Relaxed crystal structures

RbVTe2 (P-3m1), relaxed in PBE:
{"group": "P-3m1", "cell": {"a": 4.155, "c": 8.444}, "sites": [["V", "1a", 0, 0, 0], ["Rb", "1b", 0, 0, 0.5], ["Te", "2d", "1/3", "2/3", 0.1749]]}

KVH3 (Pm-3m), relaxed in PBE:
{"group": "Pm-3m", "cell": {"a": 3.892}, "sites": [["K", "1a", 0, 0, 0], ["V", "1b", 0.5, 0.5, 0.5], ["H", "3c", 0, 0.5, 0.5]]}

RbVTe2 (R-3m), relaxed in PBE:
{"group": "R-3m", "cell": {"a": 4.169, "c": 25.048}, "sites": [["V", "3a", 0, 0, 0], ["Rb", "3b", 0, 0, 0.5], ["Te", "6c", 0, 0, 0.2748]]}

KVTe2 (P21/m), relaxed in PBE:
{"group": "P2_1/m", "cell": {"a": 6.936, "b": 4.152, "c": 8.225, "beta": 89.69}, "sites": [["K", "2e", 0.2367, 0.25, 0.0094], ["V", "2e", 0.2798, 0.25, 0.4975], ["Te", "2e", 0.5949, 0.25, 0.3008], ["Te", "2e", 0.9143, 0.25, 0.6683]]}
